Relaxed crystal structures

GdGa15As16 (I-43m), relaxed in r2SCAN:
{"group": "I-43m", "cell": {"a": 11.451}, "sites": [["Gd", "2a", 0, 0, 0], ["Ga", "6b", 0, 0.5, 0.5], ["Ga", "24g", 0.2542, 0.2542, 0.0013], ["As", "8c", 0.1385, 0.1385, 0.1385], ["As", "24g", 0.3774, 0.3774, 0.1257]]}

MnGa15As15Te (R3m), relaxed in r2SCAN:
{"group": "R3m", "cell": {"a": 16.158, "c": 9.866}, "sites": [["Mn", "3a", 0, 0, -0.0197], ["Te", "3a", 0, 0, 0.2539], ["Ga", "18c", 0.2496, -0.0006, -0.0035], ["Ga", "9b", 0.4998, 0.5002, 0.0013], ["Ga", "9b", 0.2431, 0.7569, 0.0078], ["Ga", "9b", 0.7516, 0.2484, 0.0002], ["As", "18c", 0.2506, -0.0015, 0.2479], ["As", "9b", 0.5006, 0.4994, 0.2489], ["As", "9b", 0.2497, 0.7503, 0.2542], ["As", "9b", 0.7521, 0.2479, 0.2472]]}

CmGa15As16 (I-43m), relaxed in r2SCAN:
{"group": "I-43m", "cell": {"a": 11.459}, "sites": [["Cm", "2a", 0, 0, 0], ["Ga", "6b", 0, 0.5, 0.5], ["Ga", "24g", 0.2545, 0.2545, 0.0014], ["As", "8c", 0.1396, 0.1396, 0.1396], ["As", "24g", 0.3776, 0.3776, 0.1257]]}

MnGa14SnAs16 (I-42m), relaxed in r2SCAN:
{"group": "I-42m", "cell": {"a": 11.407, "c": 11.423}, "sites": [["Mn", "2a", 0, 0, 0], ["Sn", "2b", 0, 0, 0.5], ["Ga", "4c", 0, 0.5, 0], ["Ga", "8i", 0.2473, 0.2473, 0.0007], ["Ga", "16j", 0.2531, 0.0049, 0.248], ["As", "8i", 0.1258, 0.1258, 0.1269], ["As", "8i", 0.3688, 0.3688, 0.1326], ["As", "16j", 0.3764, 0.1253, 0.3766]]}

EuGa14SiAs16 (I-42m), relaxed in r2SCAN:
{"group": "I-42m", "cell": {"a": 11.469, "c": 11.457}, "sites": [["Eu", "2a", 0, 0, 0], ["Si", "2b", 0, 0, 0.5], ["Ga", "4c", 0, 0.5, 0], ["Ga", "8i", 0.2549, 0.2549, -0.0008], ["Ga", "16j", 0.2544, 0.0058, 0.2543], ["As", "8i", 0.1436, 0.1436, 0.1399], ["As", "8i", 0.3806, 0.3806, 0.1224], ["As", "16j", 0.379, 0.1266, 0.3773]]}

MnGa15As15Se (R3m), relaxed in r2SCAN:
{"group": "R3m", "cell": {"a": 16.073, "c": 9.836}, "sites": [["Mn", "3a", 0, 0, 0.0031], ["Se", "3a", 0, 0, 0.2622], ["Ga", "18c", 0.249, -0.0018, -0.0034], ["Ga", "9b", 0.5, 0.5, 0.001], ["Ga", "9b", 0.2465, 0.7535, 0.0057], ["Ga", "9b", 0.7512, 0.2488, 0.0019], ["As", "18c", 0.2488, -0.0016, 0.2478], ["As", "9b", 0.5005, 0.4995, 0.2496], ["As", "9b", 0.2501, 0.7499, 0.2532], ["As", "9b", 0.7507, 0.2493, 0.2494]]}

GdGa15As16 (I-43m), relaxed in HSEsol:
{"group": "I-43m", "cell": {"a": 11.371}, "sites": [["Gd", "2a", 0, 0, 0], ["Ga", "6b", 0, 0.5, 0.5], ["Ga", "24g", 0.2543, 0.2543, 0.001], ["As", "8c", 0.1388, 0.1388, 0.1388], ["As", "24g", 0.3774, 0.3774, 0.1257]]}

MnGa14SiAs16 (Cm), relaxed in r2SCAN:
{"group": "Im", "cell": {"a": 9.82, "b": 16.028, "c": 9.82, "beta": 109.58}, "sites": [["Mn", "2a", 0.0015, 0, -0.0009], ["Si", "2a", 0.2542, 0, 0.7517], ["Ga", "2a", 0.4973, 0, 0.4972], ["Ga", "2a", 0.7522, 0, 0.2534], ["Ga", "4b", 0.378, 0.1253, 0.1216], ["Ga", "4b", 0.6248, 0.1278, 0.875], ["Ga", "4b", 0.8729, 0.1248, 0.6284], ["Ga", "4b", 0.1254, 0.1222, 0.3759], ["Ga", "4b", -0.0029, 0.2502, -0.003], ["Ga", "4b", 0.2532, 0.2497, 0.7531], ["As", "2a", 0.2547, 0, 0.9925], ["As", "2a", 0.4968, 0, 0.7493], ["As", "2a", 0.7484, 0, 0.5021], ["As", "2a", -0.0007, 0, 0.2517], ["As", "4b", 0.6276, 0.126, 0.1258], ["As", "4b", 0.8724, 0.126, 0.8745], ["As", "4b", 0.1286, 0.1221, 0.63], ["As", "4b", 0.374, 0.1239, 0.3718], ["As", "4b", 0.2501, 0.2503, 0], ["As", "4b", 0.5002, 0.2517, 0.75]]}

MnGa15As15Se (Cm), relaxed in r2SCAN:
{"group": "Im", "cell": {"a": 9.845, "b": 16.077, "c": 9.842, "beta": 109.42}, "sites": [["Mn", "2a", 0.0017, 0, 0.0007], ["Se", "2a", 0.5022, 0, 0.7495], ["Ga", "2a", 0.2428, 0, 0.7522], ["Ga", "2a", 0.5, 0, 0.4898], ["Ga", "2a", 0.7533, 0, 0.253], ["Ga", "4b", 0.3767, 0.1243, 0.1234], ["Ga", "4b", 0.6317, 0.1324, 0.8788], ["Ga", "4b", 0.8731, 0.127, 0.6252], ["Ga", "4b", 0.1232, 0.1233, 0.3761], ["Ga", "4b", -0.0021, 0.2501, -0.0032], ["Ga", "4b", 0.25, 0.25, 0.7505], ["As", "2a", 0.2554, 0, 0.0013], ["As", "2a", 0.7514, 0, 0.5025], ["As", "2a", -0.0001, 0, 0.2527], ["As", "4b", 0.6266, 0.1248, 0.1261], ["As", "4b", 0.8748, 0.126, 0.8728], ["As", "4b", 0.125, 0.1258, 0.6258], ["As", "4b", 0.3734, 0.1249, 0.3741], ["As", "4b", 0.2491, 0.2491, -0.0012], ["As", "4b", 0.4977, 0.2514, 0.7475]]}
